Relaxed surfaces of YTe (Fm-3m)

Miller indices refer to the conventional cell with roughly a = 6.0 Å. A slab's termination, or an adsorbate's site, needn't be the most stable one. Unless it was free, the lattice is the bulk crystal's, which may come from another functional.

A (100) slab (5 Te and 5 Y atoms), relaxed in LDA with the first 2 atoms held:
10
Lattice="4.2622 0 0 0 4.2622 0 0 0 27.3553" pbc="T T F"
Y 0 0 13.678
Te 2.131 2.131 13.678
Te 2.131 2.131 7.309
Y 0 0 7.868
Y 2.131 2.131 10.422
Te 0 0 10.749
Te 0 0 16.606
Y 2.131 2.131 16.933
Y 0 0 19.487
Te 2.131 2.131 20.046
